Relaxed structures: amorphous SiO2/HfO2 with an oxide layer of 75% Lu and 25% Ta

Each slab has the added oxide between SiO2 below and HfO2 above. Learned potentials melted, quenched and relaxed it. DFT then relaxed only its middle, for up to 12 steps.

A slab (Hf24Lu6O110Si24Ta2), relaxed in r2SCAN:
166
Lattice="10.5 0 0 0 10.5 0 0 0 29" pbc="T T F"
O 3.003 5.303 5.224
O 2.218 7.992 5.258
O 0.328 6.162 5.457
O 0.389 10.054 5.495
O 3.007 0.001 5.787
O 3.948 2.685 5.778
Si 1.937 6.441 5.763
O 8.006 0.011 5.916
O 5.602 4.932 6.005
O 9.13 8.247 5.984
Si 1.809 9.397 6.02
Si 4.059 4.326 6.07
O 8.254 5.712 6.222
Si 9.542 6.713 6.335
Si 9.46 9.825 6.279
Si 3.913 1.186 6.497
O 5.473 0.71 6.653
Si 6.841 5.403 7.002
Si 6.946 0.243 7.159
O 2.064 6.485 7.388
O 3.537 4.511 7.551
O 1.465 8.93 7.583
O 6.519 6.773 7.825
O 9.767 10.467 7.769
O 3.166 1.264 7.942
O 10.076 6.903 7.862
O 6.835 9.361 8.029
O 7.665 1.368 8.11
O 7.048 4.171 8.057
Si 1.074 7.456 8.223
Si 9.141 1.09 8.785
Si 6.793 7.977 8.884
O 10.055 2.446 9.02
O 1.825 3.317 9.028
Si 3.279 3.96 9.039
Si 3.638 1.223 9.482
O 4.239 2.755 9.6
O 4.897 0.246 9.722
Si 7.171 4.328 9.691
O 1.421 7.264 9.793
O 8.135 7.913 9.759
O 5.568 8.228 9.936
Si 0.519 3.311 9.954
O 8.263 5.424 10.135
O 9.031 0.323 10.183
O 3.322 5.101 10.211
O 2.391 0.733 10.448
O 7.528 2.949 10.448
O 0.359 4.848 10.379
O 5.814 4.899 10.364
Si 5.413 9.622 10.764
Si 8.487 6.832 10.918
Si 0.864 6.27 10.991
O 0.54 2.444 11.319
Si 4.523 5.203 11.283
O 9.992 6.988 11.426
O 6.828 10.029 11.518
Si 8.418 0.039 11.623
Si 1.769 1.521 11.759
O 2.996 2.539 11.986
Si 7.298 2.674 12.048
O 4.456 9.592 12.048
O 5.772 1.984 12.146
O 4.75 6.574 12.062
O 1.826 6.159 12.292
O 7.645 7.071 12.274
O 8.242 1.432 12.456
O 9.209 9.506 12.482
O 4.63 4.22 12.659
Si 4.384 2.586 12.758
Lu 3.326 7.945 12.905
O 7.47 3.965 12.953
O 1.424 8.752 13.146
O 1.293 0.85 13.163
Lu 6.44 5.729 13.33
Lu 5.848 10.49 13.739
O 4.164 1.588 14.011
Lu 8.867 8.161 14.013
Si 1.111 9.972 14.111
O 10.105 6.417 14.335
O 1.795 3.724 14.395
Hf 1.432 5.617 14.417
O 4.666 8.813 14.562
O 3.037 6.792 14.711
O 6.638 1.775 14.811
O 7.332 6.614 14.92
O 7.383 9.556 15.04
O 10.332 9.627 15.105
Lu 2.518 2.062 15.372
O 2.117 10.359 15.36
Lu 8.934 5.755 15.944
Ta 4.372 7.646 16.031
O 4.328 3.072 16.227
O 4.792 5.804 16.227
Ta 6.163 2.554 16.338
O 0.832 5.343 16.471
O 7.432 4.002 16.605
O 8.863 7.814 16.855
Hf 7.713 9.417 17
O 2.956 8.081 17.089
Hf 0.765 10.081 17.05
O 1.392 1.484 17.205
O 5.828 8.324 17.265
O 6.43 1.014 17.456
O 9.32 0.254 17.621
Hf 4.095 4.716 17.768
O 9.178 5.517 18.094
O 5.563 3.392 18.395
Hf 0.945 4.799 18.389
O 2.617 3.454 18.466
O 0.422 8.476 18.497
O 2.337 10.06 18.477
Hf 7.321 4.673 18.613
O 2.779 5.989 18.631
O 10.418 3.165 18.81
O 5.516 5.811 18.778
Hf 2.254 1.479 19.111
Hf 9.362 7.333 19.112
Hf 2.414 8.004 19.089
O 7.748 8.656 19.062
Hf 9.335 1.616 19.281
Hf 5.995 7.688 19.338
Hf 6.01 1.708 19.425
O 7.757 3.046 19.524
O 4.23 8.404 19.692
O 4.158 1.057 19.794
O 0.493 6.175 19.829
O 7.586 0.611 19.909
O 0.539 0.772 19.913
O 7.637 6.22 19.902
O 2.361 2.046 21.496
O 5.858 2.047 21.492
O 9.359 2.048 21.493
O 2.361 7.294 21.48
O 5.864 7.297 21.479
O 9.367 7.294 21.477
O 2.364 4.764 21.679
O 5.862 4.768 21.672
O 9.363 4.767 21.677
O 2.362 10.019 21.684
O 5.861 10.021 21.687
O 9.364 10.021 21.681
Hf 0.613 0.635 21.975
Hf 4.112 0.636 21.98
Hf 7.613 0.636 21.976
Hf 0.614 5.882 21.959
Hf 4.113 5.883 21.958
Hf 7.613 5.885 21.957
Hf 2.363 3.299 23.078
Hf 5.862 3.303 23.073
Hf 9.361 3.3 23.075
Hf 2.362 8.543 23.067
Hf 5.863 8.545 23.069
Hf 9.364 8.543 23.065
O 0.608 2.001 23.45
O 7.61 2.006 23.449
O 0.612 7.246 23.435
O 4.116 7.251 23.431
O 7.615 7.252 23.431
O 4.114 2.004 23.453
O 0.613 4.444 23.493
O 4.114 4.449 23.493
O 7.609 4.45 23.491
O 0.612 9.688 23.497
O 4.109 9.692 23.502
O 7.615 9.692 23.497

A slab (Hf24Lu6O110Si24Ta2), relaxed in r2SCAN:
166
Lattice="10.5 0 0 0 10.5 0 0 0 29" pbc="T T F"
O 7.656 1.917 5.24
O 2.867 2.865 5.205
O 5.545 3.432 5.171
O 0.218 3.483 5.166
O 0.972 0.906 5.303
O 0.403 8.743 5.36
O 8.999 10.304 5.359
O 10.279 6.094 5.477
O 8.203 4.44 5.576
Si 1.363 2.436 5.693
Si 7.058 3.302 5.788
Si 9.795 4.607 5.927
O 2.228 7.192 5.889
Si 0.024 10.211 5.881
Si 7.805 0.562 6.105
Si 4.264 2.882 6.051
Si 0.621 7.326 6.1
O 6.435 10.212 6.101
O 4.045 9.175 6.35
O 4.459 1.349 6.579
Si 3.308 7.849 6.898
Si 5.028 10.358 6.883
O 4.31 6.599 7.188
O 1.403 2.57 7.315
O 4.238 3.925 7.308
O 6.815 3.069 7.359
O 10.083 4.404 7.538
O 0.079 10.281 7.519
O 8.265 0.832 7.65
O 2.075 5.135 7.72
O 0.199 7.421 7.684
Si 3.682 5.298 7.942
Si 1.043 3.939 8.115
O 2.537 8.238 8.287
O 5.268 10.115 8.462
Si 9.358 0.05 8.571
Si 6.835 3.325 8.968
Si 1.11 7.824 9.032
O 6.241 4.817 9.203
O 8.614 9.185 9.236
O 5.739 2.15 9.457
O 4.003 5.746 9.487
O 3.275 0.672 9.581
Si 4.912 0.741 9.611
O 0.78 3.48 9.634
O 6.451 7.39 9.606
O 9.728 1.132 9.689
O 8.264 3.528 9.683
O 1.053 9.313 9.852
Si 5.548 6.01 10.014
O 0.699 6.584 9.979
Si 7.716 8.222 10.221
Si 0.172 2.146 10.491
Lu 9.703 4.976 10.454
Si 2.125 10.409 10.494
O 8.619 7.031 11.022
O 5.342 0.208 11.065
O 1.326 1.221 11.067
O 7.297 9.077 11.53
O 5.557 5.943 11.616
O 10.053 3.036 11.656
O 2.767 9.792 11.801
Si 6.132 9.967 12.221
O 1.994 4.464 12.485
O 9.427 5.324 12.715
Si 8.856 6.871 12.674
O 2.867 7.158 13.003
O 5.185 8.981 13.103
O 6.797 0.536 13.222
O 9.836 8.045 13.218
Si 2.414 5.673 13.418
Lu 5.358 6.874 13.421
Lu 0.31 3.638 13.531
O 7.522 6.67 13.569
Lu 3.002 9.137 13.636
O 8.753 2.589 13.967
O 3.787 5.367 14.314
Lu 7.668 4.506 14.41
O 1.189 5.598 14.529
Si 10.118 8.883 14.614
Ta 7.845 1.139 14.714
O 1.118 9.558 14.741
O 9.04 10.107 14.691
O 6.389 2.675 15.07
O 0.776 2.255 15.286
O 6.072 5.595 15.437
O 3.823 0.033 15.53
O 4.569 8.04 15.613
O 9.378 4.626 15.694
O 10.027 7.764 15.794
O 6.253 0.048 15.989
Ta 4.363 5.518 16.147
Si 4.989 9.514 16.157
Hf 0.338 6.015 16.278
Lu 1.809 0.564 16.352
O 8.403 1.616 16.482
Hf 5.174 1.917 16.462
O 4.23 3.765 16.521
Hf 9.961 2.809 16.696
O 2.471 6.438 16.871
O 3.421 1.578 17.563
O 0.76 4.29 17.551
O 0.567 1.458 17.815
O 4.94 9.302 17.835
O 4.815 6.261 17.933
O 1.929 9.329 17.978
O 10.141 6.376 18.225
Hf 3.315 7.818 18.163
O 5.849 2.376 18.277
O 9.034 2.718 18.799
Hf 1.259 5.347 19.269
Hf 3.712 2.166 19.411
O 7.225 7.589 19.431
O 7.42 4.853 19.517
O 7.379 0.473 19.649
Hf 0.458 2.349 19.605
Hf 7.297 2.442 19.622
O 2.188 3.573 19.597
Hf 8.821 6.396 19.64
O 2.194 7.113 19.566
Hf 5.717 5.904 19.683
Hf 6.097 9.5 19.653
Hf 0.93 9.679 19.749
O 2.098 0.904 19.909
O 4.752 7.806 20.117
O 4.788 0.606 20.189
O 10.088 0.573 20.204
O 4.785 4.159 20.151
O 10.187 4.481 20.204
O 10.037 7.956 20.235
O 0.881 2.491 21.804
O 6.13 2.49 21.802
O 0.883 5.992 21.805
O 6.133 5.992 21.804
O 0.882 9.49 21.803
O 6.132 9.49 21.804
O 3.603 2.489 21.998
O 8.854 2.488 21.997
O 3.603 5.987 21.999
O 8.854 5.988 21.999
O 3.604 9.486 21.999
O 8.854 9.488 21.999
Hf 4.717 0.738 22.286
Hf 9.967 0.738 22.286
Hf 4.717 4.237 22.287
Hf 9.969 4.237 22.287
Hf 4.719 7.737 22.288
Hf 9.968 7.739 22.288
Hf 2.132 2.486 23.387
Hf 7.381 2.486 23.387
Hf 2.132 5.986 23.39
Hf 7.382 5.986 23.389
Hf 2.132 9.485 23.389
Hf 7.382 9.486 23.387
O 0.836 0.74 23.761
O 3.277 0.736 23.81
O 6.085 0.741 23.76
O 8.527 0.736 23.81
O 0.836 4.24 23.761
O 3.278 4.236 23.813
O 6.086 4.24 23.759
O 8.528 4.236 23.812
O 0.835 7.742 23.763
O 3.277 7.734 23.812
O 6.085 7.74 23.763
O 8.527 7.736 23.811

A slab (Hf24Lu6O110Si24Ta2), relaxed in r2SCAN:
166
Lattice="10.5 0 0 0 10.5 0 0 0 29" pbc="T T F"
O 1.528 5.65 5.236
O 10.086 7.745 5.336
O 2.357 2.89 5.438
O 7.409 8.107 5.424
O 4.692 8.739 5.377
O 2.846 0.21 5.485
O 0.362 1.265 5.511
O 3.949 4.829 5.861
Si 0.961 7.053 5.918
O 2.122 8.178 5.856
O 8.904 10.155 5.905
Si 1.901 1.433 5.999
Si 2.369 4.428 5.991
O 8.444 2.309 6.137
O 6.804 4.389 6.15
Si 8.849 8.543 6.057
Si 3.306 9.261 6.083
Si 5.981 8.136 6.187
Si 9.491 1.085 6.357
Si 5.364 5.053 6.631
O 5.612 6.641 6.671
Si 8.04 3.655 6.96
O 9.398 4.539 7.212
O 1.598 4.3 7.447
O 0.579 6.617 7.435
O 6.166 9.104 7.495
O 1.927 1.31 7.632
O 8.875 8.168 7.631
O 3.611 9.394 7.683
O 9.86 1.13 7.944
Si 0.256 5.11 7.95
O 5.057 4.369 8.062
O 7.438 3.297 8.437
Si 4.966 9.235 8.574
Si 0.757 1.27 8.749
Si 6.253 4.083 9.14
Si 9.31 8.517 9.156
O 5.156 0.085 9.429
O 10.007 5.238 9.412
O 0.408 8.436 9.38
O 0.783 2.685 9.623
O 4.806 7.98 9.599
O 1.061 0.252 9.941
O 7.089 5.314 9.86
O 8.68 9.863 9.854
O 8.599 7.356 10.009
Si 8.687 5.768 10.193
O 5.72 3.226 10.36
O 3.196 3.376 10.582
Si 1.157 9.261 10.62
Si 1.602 3.25 10.903
O 2.744 9.042 10.854
Si 5.306 0.209 11.016
O 2.855 6.663 11.041
Si 3.993 7.899 11.056
O 6.834 0.6 11.312
O 1.129 4.737 11.275
Si 4.499 2.872 11.371
Si 8.229 10.244 11.378
O 4.297 1.298 11.596
O 8.693 5.593 11.783
O 0.259 8.977 11.925
O 4.972 9.379 11.86
Si 2.014 5.818 12.114
O 5.065 7.043 12.137
O 9.175 0.709 12.247
O 7.901 8.881 12.239
O 1.531 2.361 12.281
Lu 6.471 5.261 12.363
O 5.166 3.402 12.747
Lu 9.546 7.373 12.803
O 3.13 4.93 12.906
O 1.042 6.538 13.177
Hf 6.181 8.463 13.35
O 7.149 6.805 13.724
O 7.54 4.174 13.834
Si 1.551 2.715 13.861
Hf 9.701 0.585 14.15
O 0.619 3.894 14.33
O 6.77 10.248 14.318
Lu 6.332 2.474 14.44
Si 3.616 4.588 14.396
O 1.07 1.296 14.582
O 3.042 3.003 14.615
O 5.142 5.026 14.778
O 9.382 6.701 14.832
O 8.548 1.922 14.952
Hf 7.8 5.503 15.256
O 5.316 8.283 15.265
O 2.837 5.6 15.389
Lu 0.629 5.678 15.407
O 9.439 9.635 15.39
O 5.236 1.284 15.858
Hf 6.143 10.107 16.14
O 6.814 3.508 16.338
O 9.266 4.593 16.3
Hf 4.467 6.685 16.264
Lu 2.122 1.337 16.597
O 2.883 7.728 16.686
Hf 8.756 2.754 16.795
O 6.776 5.951 17.03
O 7.756 0.675 17.211
O 0.24 2.526 17.288
O 0.81 10.37 17.279
O 7.451 8.643 17.353
Hf 9.392 9.494 17.424
O 4.372 4.814 17.519
O 3.555 10.416 17.454
O 1.088 5.205 17.615
O 0.182 7.959 17.718
Hf 2.078 8.925 18.028
Ta 5.961 3.933 18.057
O 5 7.497 18.217
O 2.502 2.281 18.527
O 7.852 2.933 18.634
Hf 7.004 7.151 18.581
Ta 1.015 3.672 18.684
O 5.345 2.376 18.864
Hf 3.902 0.851 19.226
Hf 7.411 1.005 19.247
Hf 0.227 6.494 19.204
Lu 3.764 6.125 19.266
O 8.852 7.078 19.27
O 2.05 7.388 19.394
O 8.99 10.283 19.376
O 10.014 4.481 19.527
O 5.988 5.164 19.548
O 5.764 10.366 19.601
O 2.471 10.05 19.749
O 2.285 4.642 19.784
O 0.533 0.884 21.362
O 4.034 0.882 21.364
O 7.536 0.885 21.363
O 0.536 6.132 21.361
O 4.035 6.132 21.359
O 7.534 6.135 21.361
O 0.539 3.606 21.558
O 4.037 3.606 21.558
O 7.537 3.607 21.557
O 0.541 8.857 21.559
O 4.037 8.856 21.559
O 7.537 8.858 21.558
Hf 2.288 4.721 21.845
Hf 5.787 4.721 21.845
Hf 9.288 4.721 21.844
Hf 2.29 9.971 21.849
Hf 5.787 9.971 21.848
Hf 9.289 9.971 21.846
Hf 0.537 2.134 22.946
Hf 4.037 2.135 22.948
Hf 7.538 2.135 22.946
Hf 0.538 7.384 22.945
Hf 4.037 7.383 22.946
Hf 7.536 7.385 22.945
O 2.285 0.843 23.318
O 5.787 0.842 23.318
O 9.288 0.839 23.318
O 2.289 6.092 23.315
O 5.785 6.091 23.316
O 9.286 6.089 23.316
O 2.288 3.284 23.375
O 5.788 3.283 23.372
O 9.287 3.28 23.369
O 2.288 8.533 23.377
O 5.787 8.532 23.374
O 9.288 8.529 23.369

A slab (Hf24Lu6O110Si24Ta2), relaxed in r2SCAN:
166
Lattice="10.5 0 0 0 10.5 0 0 0 29" pbc="T T F"
O 2.196 9.582 5.102
O 3.457 1.497 5.241
O 4.907 9.695 5.26
O 2.229 6.995 5.387
O 3.56 4.339 5.484
O 10.252 8.343 5.617
Si 3.481 10.419 5.672
Si 1.383 8.343 5.821
O 7.583 8.795 5.872
Si 3.714 2.834 6.171
Si 2.72 5.62 6.151
Si 6.082 9.27 6.337
O 10.402 2.577 6.382
O 9.355 0.16 6.457
O 1.267 4.969 6.471
Si 9.071 9.065 6.528
O 5.261 2.635 6.691
Si 0.986 3.529 7.145
O 6.335 0.138 7.152
Si 9.438 1.567 7.238
O 5.471 8.047 7.2
O 2.467 2.821 7.268
O 3.37 10.364 7.312
O 7.912 2.169 7.39
O 3.667 6.087 7.397
O 1.453 8.596 7.426
Si 6.341 1.71 7.507
O 9.073 8.654 8.116
Si 4.519 7.212 8.209
Si 2.511 9.425 8.33
O 0.241 3.894 8.519
O 10.253 1.353 8.632
O 9.43 6.233 8.857
O 3.45 8.221 8.92
O 5.853 2.091 9.04
Si 8.923 7.649 9.366
O 5.272 6.516 9.466
Si 10.256 5.024 9.571
O 1.987 10.24 9.588
O 7.425 7.756 9.904
O 1.054 5.876 10.149
Si 10.126 1.288 10.234
O 8.503 1.299 10.354
Si 5.295 2.343 10.509
O 9.302 4.489 10.742
Si 6.186 7.084 10.695
O 9.845 7.873 10.683
O 4.47 1.019 10.931
O 4.445 3.632 11.026
O 0.48 2.292 11.123
Si 1.495 9.812 11.073
O 10.475 10.373 11.078
Si 0.651 7.057 11.181
O 1.728 8.25 11.39
O 6.601 2.503 11.538
O 5.468 8.315 11.51
Si 7.75 1.308 11.762
O 6.594 5.965 11.791
O 7.059 10.409 12.008
O 2.299 0.171 12.186
Lu 7.874 4.293 12.193
Si 3.783 0.769 12.383
O 2.417 4.566 12.396
Si 3.822 3.779 12.551
O 0.366 6.293 12.585
Si 6.008 9.351 12.64
O 8.661 1.971 12.898
O 3.509 2.221 13.071
Lu 0.287 1.733 13.153
O 4.75 10.264 13.191
Si 1.164 5.069 13.273
O 4.701 4.418 13.729
O 0.267 3.822 13.774
O 6.79 8.567 13.793
O 3.847 7.074 14.112
O 7.553 4.775 14.229
Lu 5.864 6.541 14.313
O 0.617 10.403 14.315
O 1.621 5.677 14.721
Si 2.705 6.887 15.185
O 1.855 8.188 15.616
O 9.059 2.873 15.827
Lu 7.604 9.241 15.848
Lu 4.16 3.987 15.875
O 9.486 8.145 15.874
Ta 0.392 9.48 15.879
Ta 7.472 4.089 15.984
O 9.243 0.168 16.079
O 5.994 2.723 16.083
O 2.219 2.927 16.136
Lu 0.362 4.16 16.095
O 5.984 7.854 16.054
O 5.937 5.315 16.278
O 3.233 6.102 16.524
O 8.795 5.355 16.709
O 1.005 0.211 17.305
Hf 9.12 1.55 17.482
O 7.225 0.487 17.583
O 0.726 5.607 17.71
O 4.07 0.72 17.81
Hf 2.304 1.81 17.933
O 0.313 2.837 17.93
O 4.07 3.219 17.925
Hf 5.754 7.238 17.913
O 7.718 8.396 17.866
O 7.632 3.075 17.976
Hf 9.267 6.917 18.031
O 0.552 8.166 18.022
O 3.922 8.408 17.962
Hf 5.767 1.867 18.146
Hf 2.385 6.949 18.321
O 7.205 6.039 18.689
O 4.396 6.024 18.794
O 9.372 0.326 19.154
Hf 0.509 4.309 19.441
Hf 0.558 9.632 19.432
Hf 7.55 9.716 19.421
Hf 4.022 9.787 19.397
O 2.213 0.349 19.54
Hf 3.903 4.343 19.58
Hf 7.751 4.36 19.565
O 9.459 5.606 19.583
O 5.817 0.471 19.68
O 2.264 2.995 19.788
O 2.181 5.526 19.754
O 5.847 8.4 19.781
O 5.814 3.313 19.866
O 2.3 8.314 19.943
O 9.262 8.363 19.926
O 9.326 3.12 20.027
O 0.55 4.253 21.594
O 4.049 4.251 21.596
O 7.551 4.253 21.595
O 0.549 9.501 21.576
O 4.046 9.5 21.576
O 7.548 9.5 21.578
O 0.551 1.729 21.785
O 4.054 1.727 21.785
O 7.553 1.729 21.786
O 0.55 6.974 21.777
O 4.051 6.975 21.779
O 7.55 6.974 21.778
Hf 2.303 2.843 22.081
Hf 5.802 2.843 22.081
Hf 9.301 2.845 22.081
Hf 2.301 8.092 22.061
Hf 5.801 8.091 22.061
Hf 9.301 8.09 22.061
Hf 0.552 0.254 23.164
Hf 4.052 0.253 23.164
Hf 7.553 0.254 23.165
Hf 0.55 5.511 23.174
Hf 4.05 5.512 23.175
Hf 7.55 5.511 23.175
O 2.299 4.219 23.549
O 5.8 4.219 23.549
O 9.299 4.219 23.55
O 2.302 9.466 23.529
O 5.799 9.466 23.528
O 9.304 9.464 23.529
O 2.302 1.404 23.6
O 5.804 1.404 23.603
O 9.302 1.403 23.603
O 2.3 6.66 23.594
O 5.8 6.661 23.596
O 9.3 6.66 23.596

A slab (Hf24Lu6O110Si24Ta2), relaxed in r2SCAN:
166
Lattice="10.5 0 0 0 10.5 0 0 0 29" pbc="T T F"
O 2.8 1.732 5.08
O 3.78 4.45 5.173
O 2.109 9.531 5.312
O 5.702 6.305 5.428
O 2.849 6.98 5.505
Si 4.111 5.93 5.823
Si 3.501 2.99 5.862
O 8.087 7.658 5.898
Si 2.239 0.499 6.01
O 0.204 7.961 6.21
Si 1.842 8.138 6.154
O 8.111 5.045 6.301
Si 7.133 6.383 6.3
O 0.777 1.049 6.437
O 4.866 2.257 6.352
O 9.102 10.183 6.415
O 8.94 2.442 6.725
Si 9.228 8.556 6.668
Si 9.775 1.052 7.024
O 2.535 3.349 7.126
O 3.264 0.193 7.291
Si 8.142 3.76 7.326
O 4.159 5.885 7.447
O 6.579 3.515 7.604
O 2.259 8.384 7.722
Si 5.511 2.351 7.826
O 6.653 6.576 7.842
O 4.837 8.443 7.856
Si 3.508 9.333 8.185
Si 5.133 6.892 8.291
O 8.918 8.432 8.258
O 6.283 1.079 8.472
O 9.939 0.973 8.644
Si 2.794 3.078 8.696
O 8.663 4.085 8.836
O 4.367 2.756 8.895
O 1.926 1.799 9.093
O 2.266 4.343 9.528
O 3.679 9.673 9.746
Si 0.601 1.22 9.785
O 4.869 6.641 9.843
Si 8.582 8.686 9.796
Si 6.891 0.897 9.976
O 7.947 10.169 10.05
Si 7.832 3.861 10.282
O 6.274 4.465 10.332
O 7.616 2.242 10.415
O 7.46 7.725 10.473
O 10.011 8.356 10.456
O 1.125 10.347 10.486
O 1.516 6.492 10.832
O 5.593 0.632 10.943
O 0.264 2.18 11.038
Si 2.203 5.023 10.986
Si 5.252 5.531 10.976
Si 4.486 9.972 11.113
O 8.616 4.41 11.522
O 3.78 5.024 11.492
Si 0.373 7.458 11.469
O 5.275 8.713 11.727
Si 6.642 7.828 11.868
O 1.26 4.204 12.028
Si 1.636 10.092 11.996
O 6.042 6.338 12.182
O 3.274 10.371 12.159
O 9.818 6.759 12.436
O 1.24 8.561 12.381
Si 0.955 2.531 12.518
O 0.968 0.706 12.968
O 7.627 8.45 13.014
O 2.388 2.635 13.398
Lu 9.473 4.769 13.363
O 10.284 2.785 13.658
O 0.836 5.729 14.217
O 3.922 5.78 14.271
O 6.867 3.162 14.474
Hf 2.39 4.49 14.546
Lu 10.102 7.505 14.455
Si 7.273 9.084 14.52
O 7.775 0.167 14.553
O 5.695 8.883 14.613
Lu 3.369 1.167 14.703
Lu 10.192 0.927 14.874
Hf 4.11 7.688 14.938
O 0.295 9.433 14.964
O 3.032 9.48 15.02
O 8.661 5.787 15.168
O 3.951 3.277 15.359
Ta 6.975 1.747 15.626
Lu 5.55 4.561 15.558
O 8.198 8.282 15.58
O 5.265 0.928 15.743
O 1.616 1.229 16.029
O 5.355 6.784 16.215
O 2.545 7.323 16.164
O 8.823 1.769 16.347
O 1.75 4.562 16.404
Hf 1.574 9.1 16.457
O 0.058 7.466 16.683
Hf 8.597 6.647 16.954
O 6.36 2.901 17.095
Hf 1.52 6.111 17.551
O 6.972 5.307 17.658
O 0.137 10.44 17.651
O 3.136 10.352 17.652
O 7.026 0.331 17.823
O 10.017 5.389 17.869
Ta 1.641 1.243 18.041
Lu 4.967 1.402 17.973
O 3.661 5.596 17.995
Hf 5.482 6.664 18.183
Hf 8.991 1.049 18.275
O 3.004 2.569 18.264
O 7.339 7.822 18.29
O 0.24 2.402 18.565
O 1.981 8.041 18.56
O 8.44 2.771 19.228
O 4.939 8.268 19.177
Hf 6.886 4.016 19.294
Hf 6.779 9.47 19.337
Hf 3.547 4.183 19.381
Hf 10.093 4.167 19.411
Hf 3.198 9.284 19.416
O 5.192 2.948 19.468
O 1.559 5.004 19.606
O 5.064 0.146 19.781
O 1.836 0.363 19.79
O 8.478 5.26 19.938
O 5.273 5.431 19.867
O 8.501 10.443 19.865
O 3.334 4.156 21.498
O 6.834 4.155 21.5
O 10.333 4.157 21.501
O 3.334 9.404 21.498
O 6.833 9.405 21.499
O 10.332 9.406 21.498
O 3.334 1.432 21.694
O 6.834 1.433 21.696
O 10.334 1.433 21.695
O 3.334 6.683 21.696
O 6.835 6.682 21.695
O 10.335 6.684 21.692
Hf 1.583 0.32 21.98
Hf 5.084 0.319 21.983
Hf 8.583 0.321 21.983
Hf 1.583 5.57 21.983
Hf 5.084 5.57 21.983
Hf 8.584 5.57 21.983
Hf 3.334 2.906 23.082
Hf 6.834 2.907 23.084
Hf 10.334 2.906 23.084
Hf 3.334 8.156 23.083
Hf 6.835 8.155 23.083
Hf 10.334 8.155 23.081
O 1.583 1.759 23.506
O 5.084 1.76 23.507
O 8.584 1.761 23.508
O 1.587 4.2 23.456
O 5.08 4.2 23.456
O 8.581 4.202 23.458
O 1.583 7.01 23.508
O 5.085 7.01 23.508
O 8.586 7.009 23.508
O 5.083 9.45 23.456
O 1.582 9.45 23.454
O 8.582 9.45 23.456
